Relaxed structures: C2/m NbAs2(001) on R-3 ZnSnF6(01-12)

5 cells of NbAs2(001) on 3 of ZnSnF6(01-12), with [110] along [2-1-10]; the film is strained by +4.6% and −1.2% in the plane and −1.0% along its normal. The learned potential PET-MAD placed the film on the substrate, for up to three pairs of terminations. DFT then relaxed up to 6 Å on each side of the interface, with the rest of the substrate held and the rest of the film rigid, and the same atoms of each slab alone.

The interface (40 As, 90 F, 20 Nb, 15 Sn and 15 Zn atoms), relaxed in r2SCAN+rVV10:
180
Lattice="5 0 0 0 16.4543 0 0 0 44.8" pbc="T T F"
F 3.209 4.758 6.605
F 3.209 10.243 6.605
F 3.209 15.728 6.605
F 0.847 0.159 7.913
F 1.49 2.898 7.857
F 0.847 5.644 7.913
F 1.49 8.383 7.857
F 0.847 11.129 7.913
F 1.49 13.868 7.857
Sn 2.477 4.571 8.348
Sn 2.477 10.056 8.348
Sn 2.477 15.54 8.348
Zn 0.012 1.805 8.549
Zn 0.012 7.29 8.549
Zn 0.012 12.774 8.549
F 3.369 0.788 8.943
F 4.037 3.456 8.93
F 3.369 6.272 8.943
F 4.037 8.941 8.93
F 3.369 11.757 8.943
F 4.037 14.426 8.93
F 1.826 4.374 10.222
F 1.826 9.859 10.222
F 1.826 15.344 10.222
F 0.788 1.616 10.364
F 0.788 7.101 10.364
F 0.788 12.585 10.364
F 3.407 2.421 11.603
F 4.126 5.192 11.598
F 3.407 7.906 11.603
F 4.126 10.677 11.598
F 3.407 13.39 11.603
F 4.126 16.162 11.598
Sn 0 1.39 12.154
Zn 2.5 4.132 12.154
Sn 0 6.875 12.154
Zn 2.5 9.617 12.154
Sn 0 12.359 12.154
Zn 2.5 15.102 12.154
F 1.609 0.372 12.695
F 0.87 3.082 12.701
F 1.609 5.856 12.695
F 0.87 8.567 12.701
F 1.609 11.341 12.695
F 0.87 14.052 12.701
F 4.261 1.165 13.976
F 3.239 3.894 14.013
F 4.261 6.649 13.976
F 3.239 9.379 14.013
F 4.261 12.134 13.976
F 3.239 14.864 14.013
F 1.63 1.977 15.289
F 0.891 4.687 15.294
F 1.63 7.462 15.289
F 0.891 10.172 15.294
F 1.63 12.946 15.289
F 0.891 15.657 15.294
Zn 0 0.927 15.835
Sn 2.5 3.669 15.835
Zn 0 6.411 15.835
Sn 2.5 9.154 15.835
Zn 0 11.896 15.835
Sn 2.5 14.638 15.835
F 4.109 2.651 16.377
F 3.37 5.361 16.383
F 4.109 8.136 16.377
F 3.37 10.846 16.383
F 4.109 13.62 16.377
F 3.37 16.331 16.383
F 0.739 0.689 17.695
F 1.761 3.444 17.658
F 0.739 6.173 17.695
F 1.761 8.928 17.658
F 0.739 11.658 17.695
F 1.761 14.413 17.658
F 3.391 1.481 18.976
F 4.13 4.256 18.97
F 3.391 6.966 18.976
F 4.13 9.741 18.97
F 3.391 12.451 18.976
F 4.13 15.226 18.97
Sn 4.985 0.473 19.525
Zn 2.488 3.216 19.53
Sn 4.977 5.949 19.542
Zn 2.471 8.671 19.478
Sn 4.989 11.419 19.51
Zn 2.481 14.184 19.462
F 0.85 2.158 20.04
F 1.604 4.954 20.042
F 1.576 15.879 20.046
F 0.837 7.638 20.064
F 1.572 10.394 20.094
F 0.882 13.091 20.073
F 3.274 8.224 21.155
F 3.236 3.002 21.334
F 4.236 11.202 21.346
F 3.302 13.96 21.267
F 4.243 0.233 21.367
F 4.426 5.745 21.478
F 1.515 1.006 22.493
F 1.72 11.948 22.577
F 0.955 14.721 22.61
F 1.079 3.931 22.833
Sn 2.563 13.687 23.048
Sn 2.709 8.607 23.125
Sn 2.606 2.608 23.249
F 1.768 6.725 23.184
F 0.614 9.336 23.189
Zn 4.926 11.082 23.227
Zn 0.055 16.39 23.215
Zn 0.186 5.631 23.347
F 4.314 12.911 23.534
F 3.361 15.398 23.708
F 4.253 6.997 24.561
F 0.147 1.207 24.742
F 4.417 4.429 24.758
F 3.601 10.809 24.754
F 1.877 13.114 24.813
F 0.73 15.302 25.404
F 2.52 8.609 25.564
Nb 0.803 0.574 26.647
Nb 3.786 7.292 26.65
Nb 4.737 3.934 26.733
Nb 2.877 10.466 26.672
Nb 1.696 13.919 26.8
As 2.127 2.909 26.936
As 1.211 6.221 27.061
As 4.133 12.853 27.075
As 0.294 9.566 27.242
As 3.215 16.151 27.217
As 4.718 2.098 28.643
As 3.73 5.456 28.623
As 1.717 11.972 28.614
As 2.798 8.71 28.733
As 0.742 15.341 28.787
Nb 2.173 1.123 29.216
Nb 1.166 4.449 29.164
Nb 0.228 7.725 29.211
Nb 4.175 10.984 29.216
Nb 3.185 14.364 29.235
As 2.483 3.075 31.079
As 1.501 6.327 31.098
As 0.495 9.638 31.113
As 4.495 12.932 31.085
As 3.486 16.247 31.128
As 0.811 0.671 31.478
As 4.811 3.962 31.478
As 3.811 7.253 31.478
As 2.811 10.544 31.478
As 1.811 13.834 31.478
Nb 1.126 2.573 33.335
Nb 0.126 5.864 33.335
Nb 4.126 9.155 33.335
Nb 3.126 12.446 33.335
Nb 2.126 15.737 33.335
As 3.586 1.593 33.864
As 2.585 4.884 33.864
As 1.585 8.175 33.864
As 0.585 11.466 33.864
As 4.585 14.757 33.864
As 1.218 0.792 35.453
As 0.218 4.083 35.453
As 4.218 7.374 35.453
As 3.218 10.665 35.453
As 2.218 13.955 35.453
Nb 2.669 3.101 35.92
Nb 1.669 6.392 35.92
Nb 0.669 9.683 35.92
Nb 4.668 12.974 35.92
Nb 3.669 16.265 35.92
As 3.914 1.691 37.964
As 2.914 4.981 37.964
As 1.914 8.272 37.964
As 0.914 11.563 37.964
As 4.914 14.854 37.964
As 1.798 2.828 38.386
As 0.798 6.119 38.386
As 4.798 9.41 38.386
As 3.798 12.701 38.386
As 2.798 15.992 38.386

The strained slab of C2/m NbAs2(001) alone (40 As and 20 Nb atoms), relaxed in r2SCAN+rVV10:
60
Lattice="5 0 0 0 16.4543 0 0 0 25.6" pbc="T T F"
As 1.287 2.7 7.046
As 0.287 5.991 7.046
As 4.287 9.282 7.046
As 3.287 12.572 7.046
As 2.287 15.863 7.046
Nb 4.707 0.357 7.395
Nb 3.707 3.647 7.396
Nb 2.707 6.938 7.396
Nb 1.707 10.23 7.395
Nb 0.707 13.519 7.396
As 4.594 2.128 9.214
As 3.594 5.418 9.214
As 2.594 8.709 9.213
As 1.594 12 9.214
As 0.594 15.291 9.213
Nb 2.121 1.173 9.337
Nb 1.121 4.463 9.337
Nb 0.121 7.754 9.337
Nb 4.12 11.045 9.337
Nb 3.121 14.336 9.337
As 2.352 3.058 11.252
As 1.352 6.349 11.252
As 0.352 9.639 11.252
As 4.352 12.93 11.252
As 3.352 16.221 11.252
As 0.7 0.669 11.663
As 4.7 3.96 11.663
As 3.7 7.25 11.663
As 2.7 10.541 11.663
As 1.7 13.832 11.663
Nb 1.015 2.571 13.52
Nb 0.015 5.862 13.52
Nb 4.015 9.153 13.52
Nb 3.015 12.444 13.52
Nb 2.015 15.735 13.52
As 3.474 1.591 14.049
As 2.474 4.882 14.049
As 1.474 8.173 14.049
As 0.474 11.464 14.049
As 4.474 14.755 14.049
As 1.106 0.79 15.638
As 0.106 4.081 15.638
As 4.106 7.371 15.638
As 3.106 10.662 15.638
As 2.106 13.953 15.638
Nb 2.557 3.099 16.105
Nb 1.557 6.39 16.105
Nb 0.557 9.681 16.105
Nb 4.557 12.971 16.105
Nb 3.557 16.262 16.105
As 3.803 1.688 18.149
As 2.803 4.979 18.149
As 1.803 8.27 18.149
As 0.803 11.561 18.149
As 4.803 14.852 18.149
As 1.686 2.826 18.571
As 0.686 6.117 18.571
As 4.686 9.408 18.571
As 3.686 12.699 18.571
As 2.686 15.989 18.571

The interface (40 As, 90 F, 20 Nb, 15 Sn and 15 Zn atoms), relaxed in r2SCAN+rVV10:
180
Lattice="5 0 0 0 16.4543 0 0 0 46.08" pbc="T T F"
F 3.209 4.758 7.135
F 3.209 10.243 7.135
F 3.209 15.728 7.135
F 0.847 0.159 8.444
F 1.49 2.898 8.387
F 0.847 5.644 8.444
F 1.49 8.383 8.387
F 0.847 11.129 8.444
F 1.49 13.868 8.387
Sn 2.477 4.571 8.878
Sn 2.477 10.056 8.878
Sn 2.477 15.54 8.878
Zn 0.012 1.805 9.079
Zn 0.012 7.29 9.079
Zn 0.012 12.774 9.079
F 3.369 0.788 9.473
F 4.037 3.456 9.46
F 3.369 6.272 9.473
F 4.037 8.941 9.46
F 3.369 11.757 9.473
F 4.037 14.426 9.46
F 1.826 4.374 10.752
F 1.826 9.859 10.752
F 1.826 15.344 10.752
F 0.788 1.616 10.894
F 0.788 7.101 10.894
F 0.788 12.585 10.894
F 3.407 2.421 12.133
F 4.126 5.192 12.128
F 3.407 7.906 12.133
F 4.126 10.677 12.128
F 3.407 13.39 12.133
F 4.126 16.162 12.128
Sn 0 1.39 12.684
Zn 2.5 4.132 12.684
Sn 0 6.875 12.684
Zn 2.5 9.617 12.684
Sn 0 12.359 12.684
Zn 2.5 15.102 12.684
F 1.609 0.372 13.225
F 0.87 3.082 13.231
F 1.609 5.856 13.225
F 0.87 8.567 13.231
F 1.609 11.341 13.225
F 0.87 14.052 13.231
F 4.261 1.165 14.506
F 3.239 3.894 14.543
F 4.261 6.649 14.506
F 3.239 9.379 14.543
F 4.261 12.134 14.506
F 3.239 14.864 14.543
F 1.63 1.977 15.819
F 0.891 4.687 15.824
F 1.63 7.462 15.819
F 0.891 10.172 15.824
F 1.63 12.946 15.819
F 0.891 15.657 15.824
Zn 0 0.927 16.366
Sn 2.5 3.669 16.366
Zn 0 6.411 16.366
Sn 2.5 9.154 16.366
Zn 0 11.896 16.366
Sn 2.5 14.638 16.366
F 4.109 2.651 16.907
F 3.37 5.361 16.913
F 4.109 8.136 16.907
F 3.37 10.846 16.913
F 4.109 13.62 16.907
F 3.37 16.331 16.913
F 0.739 0.689 18.225
F 1.761 3.444 18.188
F 0.739 6.173 18.225
F 1.761 8.928 18.188
F 0.739 11.658 18.225
F 1.761 14.413 18.188
F 3.391 1.481 19.506
F 4.13 4.256 19.5
F 3.391 6.966 19.506
F 4.13 9.741 19.5
F 3.391 12.451 19.506
F 4.13 15.226 19.5
Sn 4.995 5.947 20.02
Zn 2.492 8.701 20.029
Zn 2.49 14.171 20.024
Sn 0.001 0.457 20.059
Zn 2.502 3.197 20.053
Sn 4.994 11.434 20.052
F 0.869 2.16 20.581
F 1.573 4.908 20.604
F 0.865 7.621 20.59
F 1.614 10.421 20.552
F 0.864 13.125 20.584
F 1.626 15.907 20.559
F 4.21 5.693 21.81
F 4.393 0.262 21.927
F 3.193 8.437 21.877
F 4.302 11.192 21.878
F 3.239 13.931 21.852
F 3.187 3.033 21.965
F 1.615 6.5 23.143
F 0.853 9.295 23.093
F 1.669 11.966 23.115
F 0.974 14.777 23.217
F 1.689 1.139 23.272
F 0.903 3.808 23.515
Zn 4.97 5.547 23.613
Sn 2.428 8.247 23.68
Sn 2.541 13.658 23.669
Sn 2.587 2.791 23.829
Zn 0.055 10.961 23.817
Zn 0.143 0.005 23.908
F 4.112 7.253 24.101
F 4.239 12.735 24.1
F 3.373 4.565 24.231
F 3.32 9.931 24.224
F 3.462 15.367 24.192
F 4.197 1.752 24.275
F 1.574 8.024 25.386
F 1.957 13.277 25.467
F 2.122 2.61 25.76
As 1.179 16.433 26.389
As 4.918 10.655 26.518
As 4.415 14.49 26.743
As 4.778 3.772 26.815
As 3.746 6.903 26.927
Nb 1.598 2.324 28.06
Nb 3.871 12.327 28.203
Nb 0.698 5.663 28.334
Nb 4.751 8.855 28.279
Nb 2.725 15.631 28.251
As 3.117 4.564 28.594
As 1.361 11.285 28.626
As 4.12 1.417 28.743
As 2.167 7.878 28.737
As 0.374 14.642 29.008
As 1.665 0.653 30.241
As 0.736 3.792 30.235
As 3.781 10.412 30.214
As 2.75 13.726 30.223
As 4.811 7.109 30.378
Nb 3.155 2.844 30.798
Nb 2.237 6.129 30.84
Nb 1.232 9.439 30.807
Nb 0.179 12.695 30.78
Nb 4.124 16.08 30.833
As 4.511 1.473 32.673
As 3.511 4.764 32.673
As 2.511 8.055 32.673
As 1.511 11.346 32.673
As 0.511 14.637 32.673
As 1.771 2.383 33.045
As 0.771 5.674 33.045
As 4.771 8.965 33.045
As 3.771 12.256 33.045
As 2.771 15.547 33.045
Nb 3.097 0.993 34.896
Nb 2.097 4.283 34.896
Nb 1.097 7.574 34.896
Nb 0.097 10.865 34.896
Nb 4.097 14.156 34.896
As 0.554 0.005 35.447
As 4.554 3.296 35.447
As 3.554 6.587 35.447
As 2.554 9.878 35.447
As 1.554 13.169 35.447
As 2.172 2.517 37.044
As 1.172 5.807 37.044
As 0.172 9.098 37.044
As 4.172 12.389 37.044
As 3.172 15.68 37.044
Nb 4.633 1.487 37.516
Nb 3.634 4.778 37.516
Nb 2.634 8.069 37.516
Nb 1.633 11.36 37.516
Nb 0.633 14.651 37.516
As 1.517 0.187 38.946
As 0.517 3.478 38.946
As 4.517 6.769 38.946
As 3.517 10.06 38.946
As 2.517 13.35 38.946

The strained slab of C2/m NbAs2(001) alone (40 As and 20 Nb atoms), relaxed in r2SCAN+rVV10:
60
Lattice="5 0 0 0 16.4543 0 0 0 25.6" pbc="T T F"
As 3.504 10.384 6.564
As 1.145 7.448 6.803
As 1.792 13.516 6.933
As 0.699 0.263 6.986
As 4.733 3.666 6.975
Nb 4.803 9.139 8.231
Nb 3.711 12.238 8.281
Nb 1.641 2.299 8.414
Nb 0.704 5.566 8.428
Nb 2.695 15.523 8.377
As 3.124 4.541 8.827
As 0.156 14.494 8.81
As 4.127 1.315 8.867
As 2.38 8.05 8.936
As 1.216 11.312 8.94
As 1.748 0.52 10.434
As 4.778 7.127 10.366
As 3.725 10.457 10.356
As 2.749 13.708 10.401
As 0.796 3.783 10.485
Nb 1.164 9.438 10.947
Nb 3.213 2.825 10.982
Nb 2.228 6.133 10.955
Nb 0.182 12.712 10.978
Nb 4.198 16.001 10.98
As 4.517 1.457 12.821
As 3.517 4.748 12.821
As 2.517 8.039 12.821
As 1.517 11.33 12.821
As 0.517 14.62 12.821
As 1.776 2.367 13.193
As 0.776 5.658 13.193
As 4.776 8.949 13.193
As 3.776 12.239 13.193
As 2.776 15.53 13.193
Nb 3.103 0.976 15.044
Nb 2.103 4.267 15.044
Nb 1.103 7.558 15.044
Nb 0.103 10.849 15.044
Nb 4.103 14.14 15.044
As 4.56 3.28 15.595
As 3.56 6.571 15.595
As 2.56 9.862 15.595
As 1.56 13.152 15.595
As 0.56 16.443 15.595
As 2.178 2.5 17.192
As 1.178 5.791 17.192
As 0.178 9.082 17.192
As 4.178 12.373 17.192
As 3.178 15.664 17.192
Nb 4.639 1.471 17.664
Nb 3.639 4.762 17.664
Nb 2.639 8.053 17.664
Nb 1.639 11.344 17.664
Nb 0.639 14.634 17.664
As 1.522 0.171 19.094
As 0.522 3.462 19.094
As 4.522 6.752 19.094
As 3.522 10.043 19.094
As 2.522 13.334 19.094

The interface (40 As, 90 F, 20 Nb, 15 Sn and 15 Zn atoms), relaxed in r2SCAN+rVV10:
180
Lattice="5 0 0 0 16.4543 0 0 0 46.08" pbc="T T F"
F 3.209 4.758 6.834
F 3.209 10.243 6.834
F 3.209 15.728 6.834
F 0.847 0.159 8.142
F 1.49 2.898 8.086
F 0.847 5.644 8.142
F 1.49 8.383 8.086
F 0.847 11.129 8.142
F 1.49 13.868 8.086
Sn 2.477 4.571 8.577
Sn 2.477 10.056 8.577
Sn 2.477 15.54 8.577
Zn 0.012 1.805 8.778
Zn 0.012 7.29 8.778
Zn 0.012 12.774 8.778
F 3.369 0.788 9.172
F 4.037 3.456 9.159
F 3.369 6.272 9.172
F 4.037 8.941 9.159
F 3.369 11.757 9.172
F 4.037 14.426 9.159
F 1.826 4.374 10.451
F 1.826 9.859 10.451
F 1.826 15.344 10.451
F 0.788 1.616 10.593
F 0.788 7.101 10.593
F 0.788 12.585 10.593
F 3.407 2.421 11.832
F 4.126 5.192 11.826
F 3.407 7.906 11.832
F 4.126 10.677 11.826
F 3.407 13.39 11.832
F 4.126 16.162 11.826
Sn 0 1.39 12.383
Zn 2.5 4.132 12.383
Sn 0 6.875 12.383
Zn 2.5 9.617 12.383
Sn 0 12.359 12.383
Zn 2.5 15.102 12.383
F 1.609 0.372 12.924
F 0.87 3.082 12.93
F 1.609 5.856 12.924
F 0.87 8.567 12.93
F 1.609 11.341 12.924
F 0.87 14.052 12.93
F 4.261 1.165 14.205
F 3.239 3.894 14.242
F 4.261 6.649 14.205
F 3.239 9.379 14.242
F 4.261 12.134 14.205
F 3.239 14.864 14.242
F 1.63 1.977 15.517
F 0.891 4.687 15.523
F 1.63 7.462 15.517
F 0.891 10.172 15.523
F 1.63 12.946 15.517
F 0.891 15.657 15.523
Zn 0 0.927 16.064
Sn 2.5 3.669 16.064
Zn 0 6.411 16.064
Sn 2.5 9.154 16.064
Zn 0 11.896 16.064
Sn 2.5 14.638 16.064
F 4.109 2.651 16.606
F 3.37 5.361 16.611
F 4.109 8.136 16.606
F 3.37 10.846 16.611
F 4.109 13.62 16.606
F 3.37 16.331 16.611
F 0.739 0.689 17.924
F 1.761 3.444 17.887
F 0.739 6.173 17.924
F 1.761 8.928 17.887
F 0.739 11.658 17.924
F 1.761 14.413 17.887
F 3.391 1.481 19.205
F 4.13 4.256 19.199
F 3.391 6.966 19.205
F 4.13 9.741 19.199
F 3.391 12.451 19.205
F 4.13 15.226 19.199
Sn 0.001 0.461 19.719
Sn 0 5.945 19.721
Sn 4.999 11.431 19.722
Zn 2.508 3.2 19.776
Zn 2.501 8.687 19.756
Zn 2.509 14.169 19.785
F 0.877 2.132 20.301
F 1.587 4.912 20.289
F 0.872 7.623 20.291
F 1.585 10.401 20.293
F 0.876 13.1 20.304
F 1.59 15.885 20.287
F 4.219 0.228 21.511
F 4.226 5.7 21.516
F 4.222 11.202 21.522
F 3.246 8.45 21.628
F 3.227 2.952 21.67
F 3.2 13.886 21.693
F 1.682 6.491 22.82
F 1.697 1.019 22.932
F 0.989 14.801 22.913
F 1.018 3.816 23.002
F 1.013 9.324 22.969
F 1.624 12.008 23.033
Zn 0.032 0.004 23.293
Zn 0.038 5.476 23.305
Zn 4.974 10.964 23.323
Sn 2.592 2.708 23.535
Sn 2.569 8.169 23.464
Sn 2.536 13.714 23.56
F 4.213 7.135 23.923
F 4.234 1.659 23.957
F 3.559 4.383 24.044
F 3.541 9.823 24.044
F 4.119 12.597 24.033
F 3.556 15.368 24.02
F 1.823 7.83 25.176
F 1.882 2.456 25.279
F 1.735 13.665 25.288
As 4.532 1.901 27.708
As 0.536 5.147 27.683
As 2.464 11.771 27.706
As 3.525 15.053 27.688
As 1.382 8.475 27.86
As 2.621 6.338 28.228
As 3.549 9.616 28.218
As 4.617 12.888 28.215
As 0.651 16.193 28.226
As 1.677 3.02 28.278
Nb 0.314 1.636 30.175
Nb 1.308 4.929 30.174
Nb 2.327 8.211 30.221
Nb 3.292 11.51 30.171
Nb 4.309 14.799 30.162
As 2.852 0.656 30.712
As 3.85 3.95 30.716
As 4.861 7.231 30.707
As 0.84 10.535 30.716
As 1.846 13.824 30.711
As 1.328 3.106 32.234
As 2.331 6.386 32.247
As 3.329 9.703 32.244
As 4.328 12.983 32.224
As 0.328 16.267 32.227
Nb 3.883 2.118 32.782
Nb 4.883 5.409 32.782
Nb 0.883 8.7 32.782
Nb 1.883 11.991 32.782
Nb 2.883 15.281 32.782
As 2.569 0.73 34.641
As 3.569 4.02 34.641
As 4.569 7.311 34.641
As 0.569 10.602 34.641
As 1.569 13.893 34.641
As 0.235 1.606 35.042
As 1.236 4.897 35.042
As 2.236 8.188 35.042
As 3.236 11.478 35.042
As 4.236 14.769 35.042
Nb 3.97 0.224 36.957
Nb 4.97 3.514 36.957
Nb 0.97 6.805 36.957
Nb 1.97 10.096 36.957
Nb 2.97 13.387 36.957
As 2.443 2.559 37.107
As 3.443 5.85 37.107
As 4.443 9.14 37.107
As 0.443 12.431 37.107
As 1.443 15.722 37.107
Nb 1.745 0.961 38.978
Nb 2.745 4.252 38.978
Nb 3.745 7.543 38.978
Nb 4.745 10.834 38.978
Nb 0.745 14.124 38.978
As 4.3 1.916 39.269
As 0.3 5.207 39.269
As 1.3 8.498 39.269
As 2.3 11.788 39.269
As 3.3 15.079 39.269

The strained slab of C2/m NbAs2(001) alone (40 As and 20 Nb atoms), relaxed in r2SCAN+rVV10:
60
Lattice="5 0 0 0 16.4543 0 0 0 25.6" pbc="T T F"
As 4.452 1.885 7.012
As 0.452 5.176 7.012
As 1.452 8.468 7.012
As 2.452 11.758 7.012
As 3.452 15.05 7.012
As 1.579 3.03 7.538
As 2.579 6.321 7.539
As 3.579 9.612 7.538
As 4.579 12.903 7.539
As 0.579 16.194 7.538
Nb 0.25 1.642 9.475
Nb 1.25 4.933 9.475
Nb 2.25 8.224 9.475
Nb 3.25 11.515 9.475
Nb 4.25 14.806 9.475
As 2.791 0.667 10.015
As 3.791 3.958 10.015
As 4.791 7.248 10.015
As 0.791 10.539 10.015
As 1.791 13.83 10.015
As 1.265 3.116 11.531
As 2.265 6.407 11.531
As 3.265 9.697 11.531
As 4.265 12.988 11.531
As 0.265 16.279 11.531
Nb 3.822 2.127 12.081
Nb 4.822 5.418 12.081
Nb 0.822 8.709 12.081
Nb 1.822 12 12.081
Nb 2.822 15.29 12.081
As 2.508 0.739 13.94
As 3.508 4.029 13.94
As 4.508 7.32 13.94
As 0.508 10.611 13.94
As 1.508 13.902 13.94
As 0.174 1.615 14.341
As 1.175 4.906 14.341
As 2.175 8.197 14.341
As 3.175 11.487 14.341
As 4.175 14.778 14.341
Nb 3.909 0.233 16.256
Nb 4.909 3.523 16.256
Nb 0.909 6.814 16.256
Nb 1.909 10.105 16.256
Nb 2.909 13.396 16.256
As 2.382 2.568 16.407
As 3.382 5.859 16.407
As 4.382 9.149 16.407
As 0.382 12.44 16.407
As 1.382 15.731 16.407
Nb 1.684 0.97 18.277
Nb 2.684 4.261 18.277
Nb 3.684 7.552 18.277
Nb 4.684 10.843 18.277
Nb 0.684 14.133 18.277
As 4.239 1.925 18.568
As 0.239 5.216 18.568
As 1.239 8.507 18.568
As 2.239 11.797 18.568
As 3.239 15.088 18.568
